Relaxed structures from a DFT study of these cases:
- a single Ag adatom on Cu(111)
- a 2-atom Ag cluster on Cu(111)
- a 3-atom Ag cluster on Cu(111)
- a 4-atom Ag cluster on Cu(111)
- a 5-atom Ag cluster on Cu(111)
- a 6-atom Ag cluster on Cu(111)

They can include metastable forms and reference structures, such as a clean host or a free molecule. Learned potentials proposed many of the starting structures, and made any amorphous part.

A clean slab (Cu64), relaxed in r2SCAN+rVV10 with the first 32 atoms held:
64
Lattice="10.0709 0 0 5.0354 8.7217 0 0 0 24.7" pbc="T T F"
Cu 1.259 0.727 2
Cu 3.777 0.727 2
Cu 6.294 0.727 2
Cu 8.812 0.727 2
Cu 2.518 2.907 2
Cu 5.035 2.907 2
Cu 7.553 2.907 2
Cu 10.071 2.907 2
Cu 3.777 5.088 2
Cu 6.294 5.088 2
Cu 8.812 5.088 2
Cu 11.33 5.088 2
Cu 5.035 7.268 2
Cu 7.553 7.268 2
Cu 10.071 7.268 2
Cu 12.589 7.268 2
Cu 2.518 1.454 4.056
Cu 5.035 1.454 4.056
Cu 7.553 1.454 4.056
Cu 10.071 1.454 4.056
Cu 3.777 3.634 4.056
Cu 6.294 3.634 4.056
Cu 8.812 3.634 4.056
Cu 11.33 3.634 4.056
Cu 5.035 5.814 4.056
Cu 7.553 5.814 4.056
Cu 10.071 5.814 4.056
Cu 12.589 5.814 4.056
Cu 6.294 7.995 4.056
Cu 8.812 7.995 4.056
Cu 11.33 7.995 4.056
Cu 13.848 7.995 4.056
Cu 0 0 6.088
Cu 2.518 0 6.088
Cu 5.035 0 6.088
Cu 7.553 0 6.088
Cu 1.259 2.18 6.088
Cu 3.777 2.18 6.088
Cu 6.294 2.18 6.088
Cu 8.812 2.18 6.088
Cu 2.518 4.361 6.088
Cu 5.035 4.361 6.088
Cu 7.553 4.361 6.088
Cu 10.071 4.361 6.088
Cu 3.777 6.541 6.088
Cu 6.294 6.541 6.088
Cu 8.812 6.541 6.088
Cu 11.33 6.541 6.088
Cu 1.259 0.727 8.12
Cu 3.777 0.727 8.12
Cu 6.294 0.727 8.12
Cu 8.812 0.727 8.12
Cu 2.518 2.907 8.12
Cu 5.035 2.907 8.12
Cu 7.553 2.907 8.12
Cu 10.071 2.907 8.12
Cu 3.777 5.088 8.12
Cu 6.294 5.088 8.12
Cu 8.812 5.088 8.12
Cu 11.33 5.088 8.12
Cu 5.035 7.268 8.12
Cu 7.553 7.268 8.12
Cu 10.071 7.268 8.12
Cu 12.589 7.268 8.12

A slab (AgCu64), relaxed in r2SCAN+rVV10 with the first 32 atoms held:
65
Lattice="10.0709 0 0 5.0354 8.7217 0 0 0 24.7" pbc="T T F"
Cu 1.259 0.727 2
Cu 3.777 0.727 2
Cu 6.294 0.727 2
Cu 8.812 0.727 2
Cu 2.518 2.907 2
Cu 5.035 2.907 2
Cu 7.553 2.907 2
Cu 10.071 2.907 2
Cu 3.777 5.088 2
Cu 6.294 5.088 2
Cu 8.812 5.088 2
Cu 11.33 5.088 2
Cu 5.035 7.268 2
Cu 7.553 7.268 2
Cu 10.071 7.268 2
Cu 12.589 7.268 2
Cu 2.518 1.454 4.056
Cu 5.035 1.454 4.056
Cu 7.553 1.454 4.056
Cu 10.071 1.454 4.056
Cu 3.777 3.634 4.056
Cu 6.294 3.634 4.056
Cu 8.812 3.634 4.056
Cu 11.33 3.634 4.056
Cu 5.035 5.814 4.056
Cu 7.553 5.814 4.056
Cu 10.071 5.814 4.056
Cu 12.589 5.814 4.056
Cu 6.294 7.995 4.056
Cu 8.812 7.995 4.056
Cu 11.33 7.995 4.056
Cu 13.848 7.995 4.056
Cu 7.553 0 6.09
Cu 1.258 2.18 6.085
Cu 3.777 2.18 6.086
Cu 6.297 2.183 6.095
Cu 8.809 2.183 6.095
Cu 2.518 4.361 6.085
Cu 5.037 4.362 6.086
Cu 7.553 4.361 6.076
Cu 10.069 4.362 6.088
Cu 3.781 6.542 6.096
Cu 6.295 6.541 6.076
Cu 8.812 6.541 6.076
Cu 11.327 6.542 6.095
Cu 5.037 8.718 6.095
Cu 7.553 8.719 6.087
Cu 10.07 8.719 6.095
Cu 1.257 0.733 8.119
Cu 3.779 0.733 8.119
Cu 6.296 0.726 8.123
Cu 8.811 0.726 8.123
Cu 2.517 2.907 8.117
Cu 5.03 2.902 8.119
Cu 7.553 2.914 8.139
Cu 10.075 2.902 8.119
Cu 3.769 5.086 8.119
Cu 6.269 5.073 8.102
Cu 8.835 5.074 8.106
Cu 11.336 5.086 8.119
Cu 5.042 7.264 8.139
Cu 7.554 7.296 8.104
Cu 10.066 7.265 8.137
Cu 12.589 7.269 8.123
Ag 7.543 5.814 10.168

A slab (AgCu64), relaxed in r2SCAN+rVV10 with the first 32 atoms held:
65
Lattice="10.0709 0 0 5.0354 8.7217 0 0 0 24.7" pbc="T T F"
Cu 1.259 0.727 2
Cu 3.777 0.727 2
Cu 6.294 0.727 2
Cu 8.812 0.727 2
Cu 2.518 2.907 2
Cu 5.035 2.907 2
Cu 7.553 2.907 2
Cu 10.071 2.907 2
Cu 3.777 5.088 2
Cu 6.294 5.088 2
Cu 8.812 5.088 2
Cu 11.33 5.088 2
Cu 5.035 7.268 2
Cu 7.553 7.268 2
Cu 10.071 7.268 2
Cu 12.589 7.268 2
Cu 2.518 1.454 4.056
Cu 5.035 1.454 4.056
Cu 7.553 1.454 4.056
Cu 10.071 1.454 4.056
Cu 3.777 3.634 4.056
Cu 6.294 3.634 4.056
Cu 8.812 3.634 4.056
Cu 11.33 3.634 4.056
Cu 5.035 5.814 4.056
Cu 7.553 5.814 4.056
Cu 10.071 5.814 4.056
Cu 12.589 5.814 4.056
Cu 6.294 7.995 4.056
Cu 8.812 7.995 4.056
Cu 11.33 7.995 4.056
Cu 13.848 7.995 4.056
Cu 2.517 0.001 6.087
Cu 5.036 0.002 6.09
Cu 7.554 0.001 6.087
Cu 1.262 2.182 6.094
Cu 3.777 2.184 6.088
Cu 6.295 2.184 6.088
Cu 8.809 2.182 6.094
Cu 2.521 4.359 6.087
Cu 5.036 4.361 6.066
Cu 7.551 4.359 6.088
Cu 10.071 4.36 6.087
Cu 3.78 6.54 6.087
Cu 6.292 6.54 6.088
Cu 8.811 6.541 6.09
Cu 11.331 6.541 6.09
Cu 5.036 8.719 6.094
Cu 1.259 0.727 8.121
Cu 3.774 0.722 8.118
Cu 6.297 0.722 8.118
Cu 8.812 0.727 8.121
Cu 2.522 2.909 8.138
Cu 5.036 2.883 8.106
Cu 7.55 2.909 8.138
Cu 10.071 2.907 8.121
Cu 3.755 5.1 8.106
Cu 6.315 5.1 8.107
Cu 8.818 5.088 8.118
Cu 11.324 5.088 8.118
Cu 5.036 7.264 8.138
Cu 7.557 7.273 8.118
Cu 10.071 7.268 8.121
Cu 12.585 7.273 8.118
Ag 5.032 4.36 10.178

A clean slab (Cu64), relaxed in RPBE with the first 32 atoms held:
64
Lattice="10.3891 0 0 5.1946 8.9972 0 0 0 25.4805" pbc="T T F"
Cu 1.299 0.75 2.063
Cu 3.896 0.75 2.063
Cu 6.493 0.75 2.063
Cu 9.091 0.75 2.063
Cu 2.597 2.999 2.063
Cu 5.195 2.999 2.063
Cu 7.792 2.999 2.063
Cu 10.389 2.999 2.063
Cu 3.896 5.248 2.063
Cu 6.493 5.248 2.063
Cu 9.091 5.248 2.063
Cu 11.688 5.248 2.063
Cu 5.195 7.498 2.063
Cu 7.792 7.498 2.063
Cu 10.389 7.498 2.063
Cu 12.986 7.498 2.063
Cu 2.597 1.5 4.184
Cu 5.195 1.5 4.184
Cu 7.792 1.5 4.184
Cu 10.389 1.5 4.184
Cu 3.896 3.749 4.184
Cu 6.493 3.749 4.184
Cu 9.091 3.749 4.184
Cu 11.688 3.749 4.184
Cu 5.195 5.998 4.184
Cu 7.792 5.998 4.184
Cu 10.389 5.998 4.184
Cu 12.986 5.998 4.184
Cu 6.493 8.248 4.184
Cu 9.091 8.248 4.184
Cu 11.688 8.248 4.184
Cu 14.285 8.248 4.184
Cu 0 0 6.275
Cu 2.597 0 6.275
Cu 5.195 0 6.275
Cu 7.792 0 6.275
Cu 1.299 2.249 6.275
Cu 3.896 2.249 6.275
Cu 6.493 2.249 6.275
Cu 9.091 2.249 6.275
Cu 2.597 4.499 6.275
Cu 5.195 4.499 6.275
Cu 7.792 4.499 6.275
Cu 10.389 4.499 6.275
Cu 3.896 6.748 6.275
Cu 6.493 6.748 6.275
Cu 9.091 6.748 6.275
Cu 11.688 6.748 6.275
Cu 1.299 0.75 8.368
Cu 3.896 0.75 8.368
Cu 6.493 0.75 8.368
Cu 9.091 0.75 8.368
Cu 2.597 2.999 8.368
Cu 5.195 2.999 8.368
Cu 7.792 2.999 8.368
Cu 10.389 2.999 8.368
Cu 3.896 5.248 8.368
Cu 6.493 5.248 8.368
Cu 9.091 5.248 8.368
Cu 11.688 5.248 8.368
Cu 5.195 7.498 8.368
Cu 7.792 7.498 8.368
Cu 10.389 7.498 8.368
Cu 12.986 7.498 8.368

A slab (AgCu64), relaxed in RPBE with the first 32 atoms held:
65
Lattice="10.3891 0 0 5.1946 8.9972 0 0 0 25.4805" pbc="T T F"
Cu 1.299 0.75 2.063
Cu 3.896 0.75 2.063
Cu 6.493 0.75 2.063
Cu 9.091 0.75 2.063
Cu 2.598 2.999 2.063
Cu 5.194 2.999 2.063
Cu 7.792 2.999 2.063
Cu 10.389 2.999 2.063
Cu 3.896 5.249 2.063
Cu 6.493 5.249 2.063
Cu 9.091 5.249 2.063
Cu 11.688 5.249 2.063
Cu 5.194 7.498 2.063
Cu 7.792 7.498 2.063
Cu 10.389 7.498 2.063
Cu 12.987 7.498 2.063
Cu 2.598 1.5 4.184
Cu 5.194 1.5 4.184
Cu 7.792 1.5 4.184
Cu 10.389 1.5 4.184
Cu 3.896 3.749 4.184
Cu 6.493 3.749 4.184
Cu 9.091 3.749 4.184
Cu 11.688 3.749 4.184
Cu 5.194 5.998 4.184
Cu 7.792 5.998 4.184
Cu 10.389 5.998 4.184
Cu 12.987 5.998 4.184
Cu 6.493 8.248 4.184
Cu 9.091 8.248 4.184
Cu 11.688 8.248 4.184
Cu 14.286 8.248 4.184
Cu 7.792 0 6.274
Cu 1.298 2.249 6.269
Cu 3.896 2.249 6.269
Cu 6.495 2.252 6.279
Cu 9.088 2.252 6.279
Cu 2.597 4.499 6.269
Cu 5.201 4.502 6.277
Cu 7.792 4.501 6.265
Cu 10.383 4.502 6.277
Cu 3.9 6.749 6.279
Cu 6.495 6.747 6.265
Cu 9.089 6.747 6.265
Cu 11.685 6.749 6.279
Cu 5.196 8.994 6.279
Cu 7.792 8.99 6.276
Cu 10.388 8.994 6.279
Cu 6.494 0.749 8.368
Cu 9.089 0.749 8.368
Cu 1.297 0.756 8.363
Cu 3.898 0.756 8.363
Cu 2.597 2.999 8.362
Cu 5.19 2.994 8.363
Cu 7.792 3.002 8.381
Cu 10.394 2.994 8.363
Cu 3.889 5.247 8.363
Cu 6.473 5.237 8.365
Cu 9.11 5.237 8.365
Cu 11.694 5.247 8.363
Cu 5.197 7.496 8.381
Cu 7.792 7.521 8.365
Cu 10.387 7.496 8.381
Cu 12.986 7.499 8.368
Ag 7.791 5.998 10.512

A clean slab (Cu64), relaxed in PBEsol with the first 32 atoms held:
64
Lattice="10.08 0 0 5.04 8.7295 0 0 0 24.7222" pbc="T T F"
Cu 1.26 0.727 2.002
Cu 3.78 0.727 2.002
Cu 6.3 0.727 2.002
Cu 8.82 0.727 2.002
Cu 2.52 2.91 2.002
Cu 5.04 2.91 2.002
Cu 7.56 2.91 2.002
Cu 10.08 2.91 2.002
Cu 3.78 5.092 2.002
Cu 6.3 5.092 2.002
Cu 8.82 5.092 2.002
Cu 11.34 5.092 2.002
Cu 5.04 7.275 2.002
Cu 7.56 7.275 2.002
Cu 10.08 7.275 2.002
Cu 12.6 7.275 2.002
Cu 2.52 1.455 4.059
Cu 5.04 1.455 4.059
Cu 7.56 1.455 4.059
Cu 10.08 1.455 4.059
Cu 3.78 3.637 4.059
Cu 6.3 3.637 4.059
Cu 8.82 3.637 4.059
Cu 11.34 3.637 4.059
Cu 5.04 5.82 4.059
Cu 7.56 5.82 4.059
Cu 10.08 5.82 4.059
Cu 12.6 5.82 4.059
Cu 6.3 8.002 4.059
Cu 8.82 8.002 4.059
Cu 11.34 8.002 4.059
Cu 13.86 8.002 4.059
Cu 0 0 6.093
Cu 2.52 0 6.093
Cu 5.04 0 6.093
Cu 7.56 0 6.093
Cu 1.26 2.182 6.093
Cu 3.78 2.182 6.093
Cu 6.3 2.182 6.093
Cu 8.82 2.182 6.093
Cu 2.52 4.365 6.093
Cu 5.04 4.365 6.093
Cu 7.56 4.365 6.093
Cu 10.08 4.365 6.093
Cu 3.78 6.547 6.093
Cu 6.3 6.547 6.093
Cu 8.82 6.547 6.093
Cu 11.34 6.547 6.093
Cu 1.26 0.727 8.126
Cu 3.78 0.727 8.126
Cu 6.3 0.727 8.126
Cu 8.82 0.727 8.126
Cu 2.52 2.91 8.126
Cu 5.04 2.91 8.126
Cu 7.56 2.91 8.126
Cu 10.08 2.91 8.126
Cu 3.78 5.092 8.126
Cu 6.3 5.092 8.126
Cu 8.82 5.092 8.126
Cu 11.34 5.092 8.126
Cu 5.04 7.275 8.126
Cu 7.56 7.275 8.126
Cu 10.08 7.275 8.126
Cu 12.6 7.275 8.126

A slab (AgCu64), relaxed in PBEsol with the first 32 atoms held:
65
Lattice="10.08 0 0 5.04 8.7295 0 0 0 24.7222" pbc="T T F"
Cu 1.26 0.728 2.002
Cu 3.78 0.728 2.002
Cu 6.3 0.728 2.002
Cu 8.82 0.728 2.002
Cu 2.52 2.91 2.002
Cu 5.04 2.91 2.002
Cu 7.56 2.91 2.002
Cu 10.08 2.91 2.002
Cu 3.78 5.093 2.002
Cu 6.3 5.093 2.002
Cu 8.82 5.093 2.002
Cu 11.34 5.093 2.002
Cu 5.04 7.275 2.002
Cu 7.56 7.275 2.002
Cu 10.08 7.275 2.002
Cu 12.6 7.275 2.002
Cu 2.52 1.455 4.06
Cu 5.04 1.455 4.06
Cu 7.56 1.455 4.06
Cu 10.08 1.455 4.06
Cu 3.78 3.637 4.06
Cu 6.3 3.637 4.06
Cu 8.82 3.637 4.06
Cu 11.34 3.637 4.06
Cu 5.04 5.819 4.06
Cu 7.56 5.819 4.06
Cu 10.08 5.819 4.06
Cu 12.6 5.819 4.06
Cu 6.3 8.002 4.06
Cu 8.82 8.002 4.06
Cu 11.34 8.002 4.06
Cu 13.861 8.002 4.06
Cu 7.56 0 6.094
Cu 1.26 2.182 6.089
Cu 3.78 2.182 6.09
Cu 6.303 2.185 6.1
Cu 8.817 2.185 6.1
Cu 2.52 4.365 6.089
Cu 5.042 4.366 6.092
Cu 7.56 4.365 6.082
Cu 10.077 4.366 6.092
Cu 3.784 6.548 6.1
Cu 6.301 6.547 6.082
Cu 8.819 6.547 6.082
Cu 11.337 6.548 6.099
Cu 5.041 8.726 6.1
Cu 7.56 8.727 6.092
Cu 10.079 8.726 6.099
Cu 1.258 0.735 8.123
Cu 3.782 0.734 8.123
Cu 6.301 0.727 8.126
Cu 8.819 0.727 8.126
Cu 2.52 2.91 8.121
Cu 5.035 2.904 8.123
Cu 7.56 2.916 8.144
Cu 10.085 2.905 8.123
Cu 3.772 5.091 8.123
Cu 6.274 5.077 8.11
Cu 8.845 5.078 8.112
Cu 11.347 5.091 8.123
Cu 5.046 7.271 8.144
Cu 7.56 7.304 8.111
Cu 10.075 7.272 8.143
Cu 12.6 7.276 8.126
Ag 7.555 5.819 10.16

A slab (Ag2Cu64), relaxed in r2SCAN+rVV10 with the first 32 atoms held:
66
Lattice="10.0709 0 0 5.0354 8.7217 0 0 0 24.7" pbc="T T F"
Cu 1.259 0.727 2
Cu 3.777 0.727 2
Cu 6.294 0.727 2
Cu 8.812 0.727 2
Cu 2.518 2.907 2
Cu 5.035 2.907 2
Cu 7.553 2.907 2
Cu 10.071 2.907 2
Cu 3.777 5.088 2
Cu 6.294 5.088 2
Cu 8.812 5.088 2
Cu 11.33 5.088 2
Cu 5.035 7.268 2
Cu 7.553 7.268 2
Cu 10.071 7.268 2
Cu 12.589 7.268 2
Cu 2.518 1.454 4.056
Cu 5.035 1.454 4.056
Cu 7.553 1.454 4.056
Cu 10.071 1.454 4.056
Cu 3.777 3.634 4.056
Cu 6.294 3.634 4.056
Cu 8.812 3.634 4.056
Cu 11.33 3.634 4.056
Cu 5.035 5.814 4.056
Cu 7.553 5.814 4.056
Cu 10.071 5.814 4.056
Cu 12.589 5.814 4.056
Cu 6.294 7.995 4.056
Cu 8.812 7.995 4.056
Cu 11.33 7.995 4.056
Cu 13.848 7.995 4.056
Cu 0.014 0.011 6.094
Cu 2.527 0.009 6.096
Cu 5.051 0.008 6.089
Cu 7.563 0.006 6.083
Cu 1.271 2.184 6.077
Cu 3.79 2.187 6.083
Cu 6.305 2.185 6.083
Cu 8.823 2.186 6.069
Cu 2.53 4.367 6.079
Cu 5.046 4.367 6.096
Cu 7.57 4.367 6.094
Cu 10.081 4.369 6.077
Cu 3.788 6.546 6.096
Cu 6.307 6.548 6.088
Cu 8.825 6.544 6.096
Cu 11.342 6.549 6.083
Cu 1.272 0.733 8.146
Cu 3.794 0.728 8.119
Cu 6.308 0.734 8.137
Cu 8.814 0.703 8.107
Cu 2.562 2.902 8.102
Cu 5.048 2.912 8.12
Cu 7.534 2.92 8.107
Cu 10.079 2.911 8.066
Cu 3.782 5.09 8.14
Cu 6.301 5.099 8.12
Cu 8.825 5.095 8.146
Cu 11.348 5.127 8.102
Cu 5.049 7.267 8.12
Cu 7.564 7.274 8.122
Cu 10.082 7.282 8.118
Cu 12.599 7.275 8.12
Ag 8.864 2.21 10.197
Ag 11.306 3.62 10.186

A slab (Ag2Cu64), relaxed in r2SCAN+rVV10 with the first 32 atoms held:
66
Lattice="10.0709 0 0 5.0354 8.7217 0 0 0 24.7" pbc="T T F"
Cu 1.259 0.727 2
Cu 3.777 0.727 2
Cu 6.294 0.727 2
Cu 8.812 0.727 2
Cu 2.518 2.907 2
Cu 5.035 2.907 2
Cu 7.553 2.907 2
Cu 10.071 2.907 2
Cu 3.777 5.088 2
Cu 6.294 5.088 2
Cu 8.812 5.088 2
Cu 11.33 5.088 2
Cu 5.035 7.268 2
Cu 7.553 7.268 2
Cu 10.071 7.268 2
Cu 12.589 7.268 2
Cu 2.518 1.454 4.056
Cu 5.035 1.454 4.056
Cu 7.553 1.454 4.056
Cu 10.071 1.454 4.056
Cu 3.777 3.634 4.056
Cu 6.294 3.634 4.056
Cu 8.812 3.634 4.056
Cu 11.33 3.634 4.056
Cu 5.035 5.814 4.056
Cu 7.553 5.814 4.056
Cu 10.071 5.814 4.056
Cu 12.589 5.814 4.056
Cu 6.294 7.995 4.056
Cu 8.812 7.995 4.056
Cu 11.33 7.995 4.056
Cu 13.848 7.995 4.056
Cu 3.778 2.181 6.089
Cu 6.292 2.18 6.098
Cu 8.807 2.181 6.088
Cu 11.328 2.18 6.079
Cu 5.041 4.362 6.086
Cu 7.544 4.362 6.086
Cu 10.072 4.357 6.074
Cu 12.584 4.358 6.075
Cu 6.292 6.537 6.077
Cu 8.81 6.541 6.077
Cu 11.328 6.541 6.103
Cu 13.845 6.541 6.077
Cu 5.034 8.719 6.087
Cu 7.551 8.72 6.085
Cu 10.068 8.715 6.097
Cu 12.587 8.715 6.096
Cu 1.256 0.741 8.111
Cu 3.78 0.734 8.12
Cu 6.291 0.718 8.123
Cu 8.804 0.732 8.12
Cu 2.51 2.899 8.114
Cu 5.03 2.903 8.131
Cu 7.555 2.901 8.13
Cu 10.074 2.898 8.113
Cu 3.737 5.065 8.08
Cu 6.295 5.072 8.132
Cu 8.848 5.063 8.08
Cu 11.327 5.078 8.121
Cu 5.027 7.301 8.104
Cu 7.555 7.304 8.099
Cu 12.592 7.259 8.148
Cu 10.061 7.258 8.15
Ag 4.907 5.842 10.198
Ag 7.692 5.862 10.196

A slab (Ag2Cu64), relaxed in RPBE with the first 32 atoms held:
66
Lattice="10.3891 0 0 5.1946 8.9972 0 0 0 25.4805" pbc="T T F"
Cu 1.299 0.75 2.063
Cu 3.896 0.75 2.063
Cu 6.493 0.75 2.063
Cu 9.091 0.75 2.063
Cu 2.598 2.999 2.063
Cu 5.194 2.999 2.063
Cu 7.792 2.999 2.063
Cu 10.389 2.999 2.063
Cu 3.896 5.249 2.063
Cu 6.493 5.249 2.063
Cu 9.091 5.249 2.063
Cu 11.688 5.249 2.063
Cu 5.194 7.498 2.063
Cu 7.792 7.498 2.063
Cu 10.389 7.498 2.063
Cu 12.987 7.498 2.063
Cu 2.598 1.5 4.184
Cu 5.194 1.5 4.184
Cu 7.792 1.5 4.184
Cu 10.389 1.5 4.184
Cu 3.896 3.749 4.184
Cu 6.493 3.749 4.184
Cu 9.091 3.749 4.184
Cu 11.688 3.749 4.184
Cu 5.194 5.998 4.184
Cu 7.792 5.998 4.184
Cu 10.389 5.998 4.184
Cu 12.987 5.998 4.184
Cu 6.493 8.248 4.184
Cu 9.091 8.248 4.184
Cu 11.688 8.248 4.184
Cu 14.286 8.248 4.184
Cu 2.59 0 6.276
Cu 5.194 0 6.269
Cu 7.788 0 6.268
Cu 10.383 0.005 6.28
Cu 3.887 2.249 6.27
Cu 6.491 2.246 6.268
Cu 9.091 2.25 6.261
Cu 11.68 2.247 6.269
Cu 5.188 4.497 6.277
Cu 7.793 4.492 6.28
Cu 10.383 4.494 6.269
Cu 12.981 4.495 6.265
Cu 6.489 6.746 6.269
Cu 9.086 6.742 6.276
Cu 11.683 6.741 6.27
Cu 14.28 6.744 6.277
Cu 10.381 2.995 8.341
Cu 1.298 0.742 8.382
Cu 3.897 0.743 8.355
Cu 6.488 0.747 8.375
Cu 9.075 0.724 8.362
Cu 2.619 2.991 8.36
Cu 5.191 2.995 8.355
Cu 7.762 3 8.362
Cu 3.888 5.244 8.378
Cu 6.483 5.251 8.358
Cu 9.083 5.252 8.382
Cu 11.691 5.272 8.36
Cu 5.191 7.488 8.358
Cu 7.786 7.495 8.361
Cu 10.383 7.503 8.355
Cu 12.981 7.497 8.355
Ag 9.127 2.271 10.545
Ag 11.648 3.726 10.536

A slab (Ag2Cu64), relaxed in PBEsol with the first 32 atoms held:
66
Lattice="10.08 0 0 5.04 8.7295 0 0 0 24.7222" pbc="T T F"
Cu 1.26 0.728 2.002
Cu 3.78 0.728 2.002
Cu 6.3 0.728 2.002
Cu 8.82 0.728 2.002
Cu 2.52 2.91 2.002
Cu 5.04 2.91 2.002
Cu 7.56 2.91 2.002
Cu 10.08 2.91 2.002
Cu 3.78 5.093 2.002
Cu 6.3 5.093 2.002
Cu 8.82 5.093 2.002
Cu 11.34 5.093 2.002
Cu 5.04 7.275 2.002
Cu 7.56 7.275 2.002
Cu 10.08 7.275 2.002
Cu 12.6 7.275 2.002
Cu 2.52 1.455 4.06
Cu 5.04 1.455 4.06
Cu 7.56 1.455 4.06
Cu 10.08 1.455 4.06
Cu 3.78 3.637 4.06
Cu 6.3 3.637 4.06
Cu 8.82 3.637 4.06
Cu 11.34 3.637 4.06
Cu 5.04 5.819 4.06
Cu 7.56 5.819 4.06
Cu 10.08 5.819 4.06
Cu 12.6 5.819 4.06
Cu 6.3 8.002 4.06
Cu 8.82 8.002 4.06
Cu 11.34 8.002 4.06
Cu 13.861 8.002 4.06
Cu 2.511 0 6.101
Cu 5.038 -0.001 6.093
Cu 10.076 0.003 6.1
Cu 1.256 2.177 6.083
Cu 3.775 2.18 6.088
Cu 6.295 2.178 6.088
Cu 8.814 2.179 6.075
Cu 5.033 4.362 6.1
Cu 7.56 4.361 6.1
Cu 10.073 4.365 6.083
Cu 12.594 4.362 6.086
Cu 6.295 6.545 6.092
Cu 8.815 6.54 6.101
Cu 11.335 6.545 6.088
Cu 13.854 6.542 6.099
Cu 12.594 8.727 6.088
Cu 3.78 0.719 8.121
Cu 6.296 0.726 8.14
Cu 8.804 0.695 8.117
Cu 2.548 2.897 8.113
Cu 5.035 2.906 8.122
Cu 7.523 2.913 8.117
Cu 10.071 2.905 8.068
Cu 3.769 5.086 8.145
Cu 6.289 5.095 8.123
Cu 11.342 5.123 8.112
Cu 5.037 7.264 8.123
Cu 7.553 7.271 8.125
Cu 10.073 7.279 8.121
Cu 12.594 7.273 8.122
Cu 1.255 0.725 8.153
Cu 8.815 5.09 8.153
Ag 8.869 2.211 10.194
Ag 11.288 3.608 10.183

A slab (Ag3Cu64), relaxed in r2SCAN+rVV10 with the first 32 atoms held:
67
Lattice="10.0709 0 0 5.0354 8.7217 0 0 0 24.7" pbc="T T F"
Cu 1.259 0.727 2
Cu 3.777 0.727 2
Cu 6.294 0.727 2
Cu 8.812 0.727 2
Cu 2.518 2.907 2
Cu 5.035 2.907 2
Cu 7.553 2.907 2
Cu 10.071 2.907 2
Cu 3.777 5.088 2
Cu 6.294 5.088 2
Cu 8.812 5.088 2
Cu 11.33 5.088 2
Cu 5.035 7.268 2
Cu 7.553 7.268 2
Cu 10.071 7.268 2
Cu 12.589 7.268 2
Cu 2.518 1.454 4.056
Cu 5.035 1.454 4.056
Cu 7.553 1.454 4.056
Cu 10.071 1.454 4.056
Cu 3.777 3.634 4.056
Cu 6.294 3.634 4.056
Cu 8.812 3.634 4.056
Cu 11.33 3.634 4.056
Cu 5.035 5.814 4.056
Cu 7.553 5.814 4.056
Cu 10.071 5.814 4.056
Cu 12.589 5.814 4.056
Cu 6.294 7.995 4.056
Cu 8.812 7.995 4.056
Cu 11.33 7.995 4.056
Cu 13.848 7.995 4.056
Cu 0.016 0.003 6.082
Cu 2.529 0.006 6.103
Cu 5.053 0.006 6.103
Cu 7.564 0.003 6.081
Cu 1.275 2.187 6.098
Cu 3.791 2.192 6.104
Cu 6.307 2.187 6.097
Cu 8.826 2.193 6.069
Cu 2.536 4.367 6.082
Cu 5.044 4.368 6.082
Cu 7.572 4.366 6.069
Cu 10.079 4.365 6.069
Cu 3.79 6.548 6.09
Cu 6.306 6.553 6.081
Cu 8.826 6.551 6.098
Cu 11.346 6.553 6.082
Cu 1.27 0.741 8.144
Cu 3.791 0.734 8.124
Cu 6.311 0.741 8.144
Cu 8.825 0.786 8.069
Cu 2.524 2.914 8.144
Cu 5.057 2.914 8.145
Cu 7.572 2.917 8.119
Cu 10.08 2.917 8.119
Cu 3.79 5.06 8.118
Cu 6.353 5.069 8.069
Cu 8.826 5.09 8.119
Cu 11.298 5.069 8.069
Cu 5.08 7.292 8.117
Cu 7.572 7.269 8.143
Cu 10.081 7.269 8.145
Cu 12.573 7.294 8.118
Ag 5.192 5.734 10.22
Ag 12.454 5.742 10.221
Ag 13.866 8.17 10.22

A slab (Ag3Cu64), relaxed in r2SCAN+rVV10 with the first 32 atoms held:
67
Lattice="10.0709 0 0 5.0354 8.7217 0 0 0 24.7" pbc="T T F"
Cu 1.259 0.727 2
Cu 3.777 0.727 2
Cu 6.294 0.727 2
Cu 8.812 0.727 2
Cu 2.518 2.907 2
Cu 5.035 2.907 2
Cu 7.553 2.907 2
Cu 10.071 2.907 2
Cu 3.777 5.088 2
Cu 6.294 5.088 2
Cu 8.812 5.088 2
Cu 11.33 5.088 2
Cu 5.035 7.268 2
Cu 7.553 7.268 2
Cu 10.071 7.268 2
Cu 12.589 7.268 2
Cu 2.518 1.454 4.056
Cu 5.035 1.454 4.056
Cu 7.553 1.454 4.056
Cu 10.071 1.454 4.056
Cu 3.777 3.634 4.056
Cu 6.294 3.634 4.056
Cu 8.812 3.634 4.056
Cu 11.33 3.634 4.056
Cu 5.035 5.814 4.056
Cu 7.553 5.814 4.056
Cu 10.071 5.814 4.056
Cu 12.589 5.814 4.056
Cu 6.294 7.995 4.056
Cu 8.812 7.995 4.056
Cu 11.33 7.995 4.056
Cu 13.848 7.995 4.056
Cu 0.006 0.003 6.086
Cu 2.534 0.002 6.077
Cu 5.046 0.002 6.077
Cu 7.574 0.003 6.086
Cu 1.269 2.192 6.077
Cu 3.791 2.188 6.096
Cu 6.311 2.192 6.077
Cu 8.826 2.188 6.093
Cu 2.525 4.368 6.077
Cu 5.055 4.369 6.077
Cu 7.566 4.367 6.098
Cu 10.086 4.367 6.099
Cu 6.308 6.548 6.093
Cu 8.826 6.55 6.098
Cu 11.343 6.548 6.093
Cu 3.79 6.556 6.086
Cu 3.79 0.734 8.12
Cu 1.316 0.759 8.074
Cu 6.264 0.759 8.074
Cu 8.825 0.764 8.123
Cu 2.531 2.914 8.12
Cu 5.05 2.915 8.12
Cu 7.561 2.917 8.14
Cu 10.091 2.916 8.14
Cu 3.79 5.045 8.074
Cu 6.307 5.089 8.14
Cu 8.826 5.095 8.123
Cu 11.345 5.088 8.14
Cu 5.075 7.26 8.123
Cu 7.572 7.28 8.14
Cu 10.08 7.28 8.14
Cu 12.576 7.26 8.123
Ag 0.158 0.092 10.232
Ag 7.42 0.09 10.231
Ag 3.789 6.38 10.232
